Relaxed structures: Cmc21 Bi2SiO5(100) on I-4 Cu2ZnSnS4(100)

2 cells of Bi2SiO5(100) on 1 of Cu2ZnSnS4(100), with [001] along [010]; the film is strained by +1.6% and −1.5% in the plane and +0.4% along its normal. The learned potential PET-MAD placed the film on the substrate, for up to three pairs of terminations. DFT then relaxed up to 6 Å on each side of the interface, with the rest of the substrate held and the rest of the film rigid, and the same atoms of each slab alone.

The interface (24 Bi, 18 Cu, 60 O, 36 S, 12 Si, 9 Sn and 9 Zn atoms), relaxed in r2SCAN+rVV10:
168
Lattice="5.3958 0 0 0 10.7689 0 0 0 61.44" pbc="T T F"
S 1.429 9.623 6.899
S 3.938 6.584 6.964
Sn 2.661 8.156 8.213
Cu 0.255 10.191 8.606
Zn 5.148 5.97 8.664
Cu 2.686 2.675 9.431
S 1.24 1.166 9.757
S 4.138 4.163 9.809
S 1.423 6.748 9.907
S 4.058 9.38 9.887
Cu 2.729 5.372 11.184
Cu 0.019 8.05 11.168
Zn 2.709 10.719 11.181
Sn 0.029 2.676 11.272
S 4.102 6.687 12.484
S 1.262 9.462 12.522
S 3.975 1.28 12.646
S 1.463 4.11 12.618
Cu 0 0 13.91
Cu 2.698 2.692 13.91
Zn 0 5.385 13.91
Sn 2.698 8.077 13.91
S 1.393 1.3 15.181
S 3.968 4.085 15.215
S 1.305 6.684 15.338
S 4.125 9.469 15.303
Zn 2.698 0 16.608
Sn 0 2.692 16.608
Cu 2.698 5.385 16.608
Cu 0 8.077 16.608
S 4.091 6.684 17.878
S 1.27 9.469 17.913
S 4.003 1.3 18.036
S 1.428 4.085 18.001
Cu 0 0 19.306
Cu 2.698 2.692 19.306
Zn 0 5.385 19.306
Sn 2.698 8.077 19.306
S 1.393 1.3 20.576
S 3.968 4.085 20.611
S 1.305 6.684 20.733
S 4.125 9.469 20.699
Zn 2.698 0 22.004
Sn 0 2.692 22.004
Cu 2.698 5.385 22.004
Cu 0 8.077 22.004
S 4.091 6.684 23.274
S 1.27 9.469 23.309
S 4.003 1.3 23.431
S 1.428 4.085 23.397
Cu 0 0 24.702
Cu 2.698 2.692 24.702
Zn 0 5.385 24.702
Sn 2.698 8.077 24.702
S 1.437 1.224 25.933
S 3.919 4.152 25.956
S 4.141 9.461 26.124
S 1.285 6.704 26.154
Sn 5.346 2.649 27.21
Cu 2.705 5.432 27.427
Cu 5.37 8.061 27.494
Zn 2.718 10.756 27.48
S 1.425 3.928 28.604
S 3.921 1.518 28.799
S 4.003 6.745 28.822
S 1.414 9.334 28.795
Cu 5.329 10.73 29.536
Zn 0.202 5.514 29.778
Cu 2.588 2.903 30.331
Sn 2.854 8.192 30.582
S 4.039 10.215 31.286
S 1.735 5.052 31.366
O 1.391 1.941 31.911
O 3.998 2.56 31.942
O 4.035 7.29 32.118
O 1.466 8.003 32.103
Bi 0.236 3.275 33.04
Bi 2.914 1.27 33.185
Bi 5.13 8.754 33.247
Bi 2.427 6.539 33.433
O 5.379 1.405 34.366
O 2.631 3.142 34.423
O 0.222 6.776 34.444
O 2.982 8.598 34.453
O 4.051 5.016 35.668
O 1.372 10.323 35.673
Si 0.078 0.599 35.751
Si 2.743 3.987 35.777
O 1.361 4.902 35.843
Si 0.041 5.906 35.796
Si 2.776 9.458 35.801
O 4.075 10.487 35.861
O 0.241 1.399 37.138
O 2.903 3.229 37.184
O 0.044 6.695 37.197
O 2.774 8.667 37.202
Bi 2.46 1.115 38.283
Bi 5.158 3.481 38.282
Bi 2.46 6.5 38.283
Bi 5.158 8.865 38.282
O 3.916 2.245 39.559
O 1.219 2.353 39.559
O 3.917 4.938 39.59
O 1.218 5.045 39.591
O 3.916 7.63 39.559
O 1.219 7.737 39.559
O 3.917 10.322 39.59
O 1.218 10.429 39.591
Bi 5.157 0.792 40.867
Bi 2.46 3.807 40.866
Bi 5.157 6.176 40.867
Bi 2.46 9.192 40.866
O 2.856 0.552 41.974
O 0.161 4.051 41.978
O 2.856 5.937 41.974
O 0.161 9.435 41.978
Si 2.744 1.336 43.372
O 1.306 2.163 43.375
O 4.003 2.437 43.376
Si 0.046 3.262 43.374
Si 2.744 6.721 43.372
O 1.306 7.547 43.375
O 4.003 7.821 43.376
Si 0.046 8.647 43.374
O 2.859 0.544 44.766
O 0.161 4.051 44.771
O 2.859 5.929 44.766
O 0.161 9.436 44.771
Bi 5.158 0.788 45.878
Bi 2.46 3.808 45.88
Bi 5.158 6.173 45.878
Bi 2.46 9.192 45.88
O 3.917 2.246 47.187
O 1.218 2.353 47.187
O 3.916 4.938 47.156
O 1.219 5.045 47.156
O 3.917 7.63 47.187
O 1.218 7.737 47.187
O 3.916 10.322 47.156
O 1.219 10.43 47.156
Bi 2.46 1.115 48.463
Bi 5.157 3.484 48.463
Bi 2.46 6.5 48.463
Bi 5.157 8.868 48.463
O 0.113 1.162 49.485
O 2.81 3.443 49.484
O 0.113 6.547 49.485
O 2.81 8.827 49.484
Si 0.043 0.569 50.983
Si 2.741 4.036 50.982
Si 0.043 5.953 50.983
Si 2.741 9.42 50.982
O 1.299 4.852 51.177
O 3.997 5.137 51.177
O 1.299 10.236 51.177
O 3.997 10.521 51.177
O 0.254 1.687 52.124
O 2.949 2.919 52.125
O 0.254 7.071 52.124
O 2.949 8.303 52.125
Bi 2.365 1.321 53.554
Bi 5.065 3.285 53.553
Bi 2.365 6.705 53.554
Bi 5.065 8.669 53.553
O 4.118 1.781 54.548
O 1.421 2.825 54.549
O 4.118 7.165 54.548
O 1.421 8.21 54.549

The strained slab of Cmc21 Bi2SiO5(100) alone (24 Bi, 60 O and 12 Si atoms), relaxed in r2SCAN+rVV10:
96
Lattice="5.3958 0 0 0 10.7689 0 0 0 35.84" pbc="T T F"
O 4.098 1.775 6.763
O 1.4 2.844 6.763
O 4.099 7.16 6.765
O 1.401 8.229 6.764
Bi 2.329 1.321 7.734
Bi 5.027 3.298 7.734
Bi 2.33 6.706 7.735
Bi 5.028 8.683 7.735
O 0.222 1.706 9.18
O 2.92 2.915 9.178
O 0.222 7.09 9.18
O 2.92 8.3 9.179
O 1.284 4.877 10.117
O 3.981 5.127 10.117
O 1.284 10.262 10.117
O 3.982 10.512 10.117
Si 0.015 0.582 10.315
Si 2.713 4.038 10.315
Si 0.015 5.966 10.315
Si 2.713 9.423 10.315
O 0.073 1.166 11.818
O 2.772 3.453 11.817
O 0.073 6.551 11.818
O 2.772 8.837 11.817
Bi 2.44 1.124 12.829
Bi 5.138 3.489 12.827
Bi 2.44 6.509 12.829
Bi 5.138 8.874 12.827
O 3.896 2.254 14.105
O 1.199 2.362 14.105
O 3.897 4.947 14.136
O 1.198 5.054 14.136
O 3.896 7.639 14.105
O 1.199 7.746 14.105
O 3.897 10.331 14.136
O 1.198 10.438 14.136
Bi 5.137 0.8 15.412
Bi 2.44 3.816 15.412
Bi 5.137 6.185 15.412
Bi 2.44 9.201 15.412
O 2.836 0.561 16.519
O 0.141 4.059 16.524
O 2.836 5.945 16.519
O 0.141 9.444 16.524
Si 2.724 1.345 17.918
O 1.286 2.171 17.92
O 3.983 2.446 17.921
Si 0.026 3.271 17.92
Si 2.724 6.73 17.918
O 1.286 7.556 17.92
O 3.983 7.83 17.921
Si 0.026 8.656 17.92
O 2.839 0.553 19.312
O 0.141 4.06 19.316
O 2.839 5.937 19.312
O 0.141 9.444 19.316
Bi 5.138 0.797 20.424
Bi 2.44 3.816 20.425
Bi 5.138 6.182 20.424
Bi 2.44 9.201 20.425
O 3.897 2.255 21.732
O 1.198 2.361 21.733
O 3.896 4.947 21.701
O 1.199 5.054 21.701
O 3.897 7.639 21.732
O 1.198 7.746 21.733
O 3.896 10.331 21.701
O 1.199 10.438 21.701
Bi 2.44 1.124 23.008
Bi 5.137 3.493 23.009
Bi 2.44 6.508 23.008
Bi 5.137 8.877 23.009
O 0.093 1.171 24.03
O 2.789 3.452 24.029
O 0.093 6.555 24.03
O 2.789 8.836 24.029
Si 0.023 0.577 25.528
Si 2.721 4.044 25.528
Si 0.023 5.962 25.528
Si 2.721 9.429 25.528
O 1.279 4.861 25.723
O 3.977 5.146 25.723
O 1.279 10.245 25.723
O 3.977 10.53 25.723
O 0.234 1.696 26.67
O 2.929 2.927 26.67
O 0.234 7.08 26.67
O 2.929 8.312 26.67
Bi 2.345 1.329 28.099
Bi 5.045 3.294 28.099
Bi 2.345 6.714 28.099
Bi 5.045 8.678 28.099
O 4.098 1.79 29.093
O 1.401 2.834 29.095
O 4.098 7.174 29.093
O 1.401 8.219 29.095

The interface (24 Bi, 18 Cu, 60 O, 36 S, 12 Si, 9 Sn and 9 Zn atoms), relaxed in r2SCAN+rVV10:
168
Lattice="5.3958 0 0 0 10.7689 0 0 0 60.48" pbc="T T F"
S 1.843 4.797 6.541
S 3.369 6.274 6.644
Sn 2.123 8.341 7.755
Zn 5.387 5.524 7.93
Cu 2.264 3.329 8.13
Cu 0.347 10.395 8.52
S 1.499 1.409 9.063
S 4.068 4.079 9.216
S 4.008 9.297 9.228
S 1.252 6.74 9.439
Cu 2.706 5.37 10.534
Zn 2.773 10.751 10.527
Sn 0.036 2.68 10.618
Cu 5.345 8.118 10.681
S 4.066 6.667 11.885
S 1.294 9.521 11.896
S 4.011 1.289 12.011
S 1.458 4.083 11.994
Cu 0 0 13.291
Cu 2.698 2.692 13.291
Zn 0 5.385 13.291
Sn 2.698 8.077 13.291
S 1.393 1.3 14.561
S 3.968 4.085 14.596
S 1.305 6.684 14.718
S 4.125 9.469 14.684
Zn 2.698 0 15.989
Sn 0 2.692 15.989
Cu 2.698 5.385 15.989
Cu 0 8.077 15.989
S 4.091 6.684 17.259
S 1.27 9.469 17.294
S 4.003 1.3 17.416
S 1.428 4.085 17.382
Cu 0 0 18.687
Cu 2.698 2.692 18.687
Zn 0 5.385 18.687
Sn 2.698 8.077 18.687
S 1.393 1.3 19.957
S 3.968 4.085 19.992
S 1.305 6.684 20.114
S 4.125 9.469 20.079
Zn 2.698 0 21.385
Sn 0 2.692 21.385
Cu 2.698 5.385 21.385
Cu 0 8.077 21.385
S 4.091 6.684 22.655
S 1.27 9.469 22.69
S 4.003 1.3 22.812
S 1.428 4.085 22.777
Cu 0 0 24.082
Cu 2.698 2.692 24.082
Zn 0 5.385 24.082
Sn 2.698 8.077 24.082
S 1.386 1.324 25.316
S 3.931 4.098 25.396
S 1.315 6.679 25.514
S 4.148 9.435 25.49
Sn 5.382 2.704 26.739
Zn 2.621 10.725 26.7
Cu 2.673 5.395 26.842
Cu 0.065 8.05 26.863
S 4.065 1.173 28.123
S 4.098 6.662 28.075
S 1.346 9.477 28.142
S 1.32 4.121 28.222
Cu 2.754 2.678 29.013
Sn 3.329 8.656 29.503
Cu 5.243 10.498 29.469
Zn 0.071 5.645 29.566
S 1.626 7.09 30.616
S 3.117 2.869 31.118
O 4.926 0.214 31.441
O 4.803 5.237 31.43
O 2.198 10.142 31.382
O 2.189 4.165 31.641
Bi 0.514 9.314 32.282
Bi 3.039 6 32.509
Bi 0.139 3.67 32.611
Bi 3.237 0.509 32.746
O 3.64 9.219 33.733
O 1.033 5.439 33.806
O 0.98 0.135 33.91
O 3.797 4.069 33.993
O 2.112 2.226 35.032
O 4.854 7.263 34.995
O 2.162 7.458 35.022
O 4.823 1.952 35.094
Si 0.867 6.415 35.097
Si 3.579 8.341 35.07
Si 0.861 1.11 35.17
Si 3.551 3.032 35.204
O 0.936 5.703 36.543
O 3.673 9.086 36.502
O 0.968 0.423 36.622
O 3.597 3.681 36.67
Bi 3.29 0.522 37.636
Bi 0.592 3.541 37.638
Bi 3.29 5.907 37.636
Bi 0.592 8.926 37.638
O 2.049 1.98 38.944
O 4.746 2.087 38.945
O 2.048 4.671 38.913
O 4.747 4.779 38.914
O 2.049 7.364 38.944
O 4.746 7.471 38.945
O 2.048 10.056 38.913
O 4.747 10.164 38.914
Bi 0.592 0.849 40.221
Bi 3.289 3.218 40.221
Bi 0.592 6.234 40.221
Bi 3.289 8.602 40.221
O 3.689 1.092 41.333
O 0.988 2.978 41.328
O 3.689 6.476 41.333
O 0.988 8.363 41.328
Si 3.574 0.304 42.729
Si 0.876 3.762 42.727
O 4.833 4.589 42.729
O 2.135 4.863 42.73
Si 3.574 5.689 42.729
Si 0.876 9.147 42.727
O 4.833 9.973 42.729
O 2.135 10.247 42.73
O 3.688 1.093 44.125
O 0.991 2.97 44.121
O 3.688 6.477 44.125
O 0.991 8.355 44.121
Bi 0.592 0.849 45.234
Bi 3.29 3.214 45.233
Bi 0.592 6.234 45.234
Bi 3.29 8.599 45.233
O 2.048 1.979 46.51
O 4.747 2.087 46.51
O 2.049 4.672 46.541
O 4.746 4.779 46.542
O 2.048 7.364 46.51
O 4.747 7.471 46.51
O 2.049 10.056 46.541
O 4.746 10.163 46.542
Bi 3.289 0.525 47.818
Bi 0.592 3.541 47.817
Bi 3.289 5.91 47.818
Bi 0.592 8.926 47.817
O 0.942 0.484 48.838
O 3.64 3.588 48.839
O 0.942 5.869 48.838
O 3.64 8.973 48.839
Si 0.873 1.077 50.337
Si 3.571 2.995 50.337
Si 0.873 6.462 50.337
Si 3.571 8.379 50.337
O 4.827 1.893 50.532
O 2.129 2.179 50.532
O 4.827 7.278 50.532
O 2.129 7.563 50.532
O 3.782 4.113 51.479
O 1.081 5.345 51.479
O 3.782 9.497 51.479
O 1.081 10.729 51.479
Bi 3.197 0.326 52.908
Bi 0.497 3.747 52.908
Bi 3.197 5.711 52.908
Bi 0.497 9.131 52.908
O 2.25 4.207 53.902
O 4.948 5.251 53.903
O 2.25 9.591 53.902
O 4.948 10.636 53.903
